Relaxed structures: Fm-3m CdF2(111) on I41/amd HfSiO4(100)

6 cells of CdF2(111) on 2 of HfSiO4(100), with [1-21] along [010]; the film is strained by +4.5% and −0.5% in the plane and −2.2% along its normal. The learned potential PET-MAD placed the film on the substrate, for up to three pairs of terminations. DFT then relaxed up to 6 Å on each side of the interface, with the rest of the substrate held and the rest of the film rigid, and the same atoms of each slab alone.

The interface (36 Cd, 72 F, 24 Hf, 96 O and 24 Si atoms), relaxed in r2SCAN+rVV10:
252
Lattice="0 6.557 0 -11.925 0 0 0 0 50.4" pbc="T T F"
O -6.214 0.001 6.853
O -0.252 0.001 6.853
O -7.203 3.277 6.853
O -1.241 3.277 6.853
O -8.563 1.182 7.907
O -2.6 1.182 7.907
O -10.816 2.094 7.905
O -4.853 2.094 7.905
Si -5.999 3.277 7.91
Si -0.037 3.277 7.91
O -10.817 4.462 7.904
O -4.854 4.462 7.904
O -8.564 5.371 7.905
O -2.601 5.371 7.905
Si -7.418 6.555 7.91
Si -1.455 6.555 7.91
Hf -8.875 3.277 8.087
Hf -2.912 3.277 8.087
Hf -10.506 6.556 8.087
Hf -4.543 6.556 8.087
O -6.978 3.279 9.259
O -1.015 3.279 9.259
O -6.438 6.555 9.258
O -0.475 6.555 9.258
O -9.338 3.279 10.106
O -3.375 3.279 10.106
O -10.043 6.555 10.107
O -4.08 6.555 10.107
Hf -5.984 0 11.31
Hf -0.022 0 11.31
O -7.882 1.214 11.322
O -1.919 1.214 11.322
O -11.498 2.063 11.322
O -5.535 2.063 11.322
Si -10.425 3.277 11.319
Hf -7.432 3.279 11.31
Si -4.463 3.277 11.319
Hf -1.469 3.279 11.31
O -11.497 4.492 11.323
O -5.534 4.492 11.323
O -7.881 5.342 11.322
O -1.919 5.342 11.322
Si -8.953 6.556 11.318
Si -2.991 6.556 11.318
O -10.021 0 12.534
O -4.058 0 12.534
O -9.358 3.279 12.534
O -3.395 3.279 12.534
O -6.376 0 13.385
O -0.414 0 13.385
O -7.039 3.279 13.385
O -1.077 3.279 13.385
Hf -10.434 0 14.599
Si -7.453 0 14.599
Hf -4.472 0 14.599
Si -1.491 0 14.599
O -8.53 1.213 14.599
O -2.567 1.213 14.599
O -10.848 2.065 14.599
O -4.886 2.065 14.599
Hf -8.944 3.279 14.599
Si -5.963 3.279 14.599
Hf -2.981 3.279 14.599
Si 0 3.279 14.599
O -10.848 4.492 14.599
O -4.886 4.492 14.599
O -8.53 5.344 14.599
O -2.567 5.344 14.599
O -6.376 0 15.812
O -0.414 0 15.812
O -7.039 3.279 15.812
O -1.077 3.279 15.812
O -10.021 0 16.664
O -4.058 0 16.664
O -9.358 3.279 16.664
O -3.395 3.279 16.664
Si -8.944 0 17.877
Hf -5.963 0 17.877
Si -2.981 0 17.877
Hf 0 0 17.877
O -7.867 1.213 17.877
O -1.904 1.213 17.877
O -11.511 2.065 17.877
O -5.549 2.065 17.877
Si -10.434 3.279 17.877
Hf -7.453 3.279 17.877
Si -4.472 3.279 17.877
Hf -1.491 3.279 17.877
O -11.511 4.492 17.877
O -5.549 4.492 17.877
O -7.867 5.344 17.877
O -1.904 5.344 17.877
O -10.021 0 19.091
O -4.058 0 19.091
O -9.358 3.279 19.091
O -3.395 3.279 19.091
O -6.376 0 19.943
O -0.414 0 19.943
O -7.039 3.279 19.943
O -1.077 3.279 19.943
Si -1.492 0.003 21.149
Hf -10.426 0.003 21.162
Si -7.448 0.001 21.157
Hf -4.467 0 21.159
O -8.523 1.214 21.162
O -2.564 1.215 21.152
O -10.852 2.069 21.162
O -4.895 2.064 21.156
Hf -8.945 3.281 21.163
Si -5.966 3.28 21.16
Hf -2.993 3.28 21.164
Si -0.004 3.282 21.154
O -10.854 4.496 21.159
O -4.891 4.492 21.151
O -8.526 5.347 21.163
O -2.563 5.346 21.158
O -0.409 0.009 22.358
O -7.032 3.282 22.381
O -1.084 3.283 22.365
O -6.371 6.548 22.368
O -4.054 0.007 23.226
O -9.366 3.294 23.226
O -3.425 3.273 23.228
O -10.013 0.011 23.253
O -7.845 1.209 24.401
O -1.928 1.211 24.417
O -11.525 2.065 24.43
Hf -7.489 3.265 24.445
Hf -1.507 3.276 24.414
O -11.492 4.508 24.43
O -1.894 5.338 24.402
Hf -5.931 6.539 24.414
Hf -11.918 6.555 24.394
Si -8.94 0.012 24.481
O -5.54 2.053 24.537
Si -10.433 3.277 24.457
Si -4.446 3.257 24.503
O -5.529 4.476 24.482
O -7.873 5.337 24.471
Si -2.991 6.535 24.468
O -9.41 3.176 25.694
O -3.315 3.245 25.666
O -4.069 6.476 25.668
O -9.935 0.012 25.757
F -0.606 0.115 26.336
F -6.522 0.064 26.424
F -7.004 3.428 26.416
F -0.842 3.377 26.414
Cd -10.472 1.893 27.407
Cd -4.6 5.384 27.556
Cd -8.716 5.519 27.602
Cd -2.674 2.407 27.676
Cd -6.309 1.879 27.77
Cd -0.341 5.139 27.837
F -4.708 3.324 28.086
F -10.37 4.007 28.143
F -8.367 1.216 28.186
F -4.326 0.885 28.306
F -2.455 4.699 28.258
F -0.686 1.725 28.409
F -6.712 5.052 28.437
F -10.625 6.508 28.401
F -6.519 2.195 29.928
F -2.676 2.307 29.939
F -8.664 5.473 29.946
F -10.425 2.196 29.969
F -0.569 5.439 30.006
F -4.526 5.475 29.979
Cd -8.566 1.085 30.641
Cd -0.503 1.134 30.608
Cd -6.535 4.415 30.627
Cd -4.524 1.107 30.679
Cd -10.486 4.348 30.676
Cd -2.608 4.426 30.674
F -10.542 0.009 31.429
F -6.566 0.03 31.371
F -2.522 0.069 31.372
F -8.467 3.29 31.392
F -4.601 3.295 31.424
F -0.579 3.279 31.383
F -8.526 1.062 32.93
F -4.551 1.062 32.93
F -0.576 1.062 32.93
F -10.514 4.341 32.93
F -6.539 4.341 32.93
F -2.564 4.341 32.93
Cd -8.526 3.255 33.677
Cd -4.551 3.255 33.677
Cd -0.576 3.255 33.677
Cd -10.514 6.534 33.677
Cd -6.539 6.534 33.677
Cd -2.564 6.534 33.677
F -10.514 2.17 34.424
F -6.539 2.17 34.424
F -2.564 2.17 34.424
F -8.526 5.448 34.424
F -4.551 5.448 34.424
F -0.576 5.448 34.424
F -8.526 3.248 35.966
F -4.551 3.248 35.966
F -0.576 3.248 35.966
F -10.514 6.526 35.966
F -6.539 6.526 35.966
F -2.564 6.526 35.966
Cd -10.514 2.163 36.713
Cd -6.539 2.163 36.713
Cd -2.564 2.163 36.713
Cd -8.526 5.441 36.713
Cd -4.551 5.441 36.713
Cd -0.576 5.441 36.713
F -8.526 1.077 37.461
F -4.551 1.077 37.461
F -0.576 1.077 37.461
F -10.514 4.356 37.461
F -6.539 4.356 37.461
F -2.564 4.356 37.461
F -10.512 2.114 38.989
F -6.537 2.114 38.989
F -2.562 2.114 38.989
F -8.525 5.392 38.989
F -4.55 5.392 38.989
F -0.575 5.392 38.989
Cd -8.524 1.02 39.743
Cd -4.549 1.02 39.743
Cd -0.574 1.02 39.743
Cd -10.511 4.299 39.743
Cd -6.536 4.299 39.743
Cd -2.562 4.299 39.743
F -8.523 3.208 40.472
F -4.548 3.208 40.472
F -0.573 3.208 40.472
F -10.51 6.486 40.472
F -6.535 6.486 40.472
F -2.56 6.486 40.472
F -8.526 0.979 42.015
F -4.551 0.979 42.015
F -0.576 0.979 42.015
F -10.514 4.258 42.015
F -6.539 4.258 42.015
F -2.564 4.258 42.015
Cd -8.523 3.158 42.774
Cd -4.548 3.158 42.774
Cd -0.573 3.158 42.774
Cd -10.511 6.437 42.774
Cd -6.535 6.437 42.774
Cd -2.561 6.437 42.774
F -10.514 2.035 43.511
F -6.539 2.035 43.511
F -2.564 2.035 43.511
F -8.527 5.314 43.511
F -4.551 5.314 43.511
F -0.577 5.314 43.511

The strained slab of Fm-3m CdF2(111) alone (36 Cd and 72 F atoms), relaxed in r2SCAN+rVV10:
108
Lattice="0 6.557 0 -11.925 0 0 0 0 30.24" pbc="T T F"
F -10.512 0.139 6.82
F -6.536 0.14 6.821
F -2.561 0.138 6.819
F -8.524 3.416 6.82
F -4.549 3.419 6.821
F -0.573 3.417 6.82
Cd -10.51 2.292 7.559
Cd -6.535 2.293 7.56
Cd -2.561 2.292 7.558
Cd -8.523 5.571 7.558
Cd -4.548 5.572 7.56
Cd -0.574 5.571 7.559
F -8.523 1.199 8.295
F -4.549 1.199 8.295
F -0.573 1.199 8.294
F -10.511 4.477 8.294
F -6.536 4.477 8.295
F -2.561 4.477 8.294
F -10.511 2.242 9.842
F -6.536 2.243 9.843
F -2.561 2.243 9.842
F -8.525 5.521 9.842
F -4.55 5.522 9.844
F -0.574 5.521 9.842
Cd -8.524 1.149 10.579
Cd -4.549 1.15 10.579
Cd -0.574 1.149 10.579
Cd -10.512 4.427 10.579
Cd -6.537 4.428 10.579
Cd -2.562 4.428 10.579
F -10.511 0.055 11.318
F -6.536 0.056 11.319
F -2.562 0.057 11.319
F -8.524 3.335 11.318
F -4.55 3.334 11.319
F -0.576 3.334 11.318
F -8.524 1.093 12.855
F -4.549 1.093 12.855
F -0.574 1.093 12.855
F -10.512 4.371 12.855
F -6.537 4.371 12.855
F -2.562 4.371 12.855
Cd -10.512 0.007 13.602
Cd -6.537 0.007 13.602
Cd -2.562 0.007 13.602
Cd -8.524 3.286 13.602
Cd -4.549 3.286 13.602
Cd -0.574 3.286 13.602
F -10.512 2.2 14.349
F -6.537 2.2 14.349
F -2.562 2.2 14.349
F -8.524 5.479 14.349
F -4.55 5.479 14.349
F -0.575 5.479 14.349
F -10.512 0 15.892
F -6.537 0 15.892
F -2.562 0 15.892
F -8.524 3.278 15.892
F -4.549 3.278 15.892
F -0.574 3.278 15.892
Cd -10.512 2.193 16.638
Cd -6.537 2.193 16.638
Cd -2.562 2.193 16.638
Cd -8.524 5.471 16.638
Cd -4.549 5.471 16.638
Cd -0.574 5.471 16.638
F -8.524 1.107 17.386
F -4.55 1.107 17.386
F -0.575 1.107 17.386
F -10.512 4.386 17.386
F -6.537 4.386 17.386
F -2.562 4.386 17.386
F -10.511 2.144 18.914
F -6.536 2.144 18.914
F -2.561 2.144 18.914
F -8.523 5.422 18.914
F -4.548 5.422 18.914
F -0.573 5.422 18.914
Cd -8.522 1.051 19.668
Cd -4.547 1.051 19.668
Cd -0.572 1.051 19.668
Cd -10.51 4.329 19.668
Cd -6.535 4.329 19.668
Cd -2.56 4.329 19.668
F -8.521 3.238 20.397
F -4.546 3.238 20.397
F -0.571 3.238 20.397
F -10.509 6.516 20.397
F -6.534 6.516 20.397
F -2.559 6.516 20.397
F -8.524 1.01 21.94
F -4.549 1.01 21.94
F -0.574 1.01 21.94
F -10.512 4.288 21.94
F -6.537 4.288 21.94
F -2.562 4.288 21.94
Cd -8.521 3.189 22.7
Cd -4.546 3.189 22.7
Cd -0.571 3.189 22.7
Cd -10.509 6.467 22.7
Cd -6.534 6.467 22.7
Cd -2.559 6.467 22.7
F -10.512 2.066 23.436
F -6.537 2.066 23.436
F -2.562 2.066 23.436
F -8.525 5.344 23.436
F -4.55 5.344 23.436
F -0.575 5.344 23.436
